Relaxed crystal structures

HgHfO3 (R-3c), relaxed in r2SCAN:
{"group": "R-3c", "cell": {"a": 5.594, "c": 14.436}, "sites": [["Hg", "6a", 0, 0, 0.25], ["Hf", "6b", 0, 0, 0], ["O", "18e", 0.3975, 0, 0.25]]}

AgPaO3 (R-3c), relaxed in r2SCAN:
{"group": "R-3c", "cell": {"a": 5.821, "c": 15.149}, "sites": [["Ag", "6a", 0, 0, 0.25], ["Pa", "6b", 0, 0, 0], ["O", "18e", 0.3963, 0, 0.25]]}
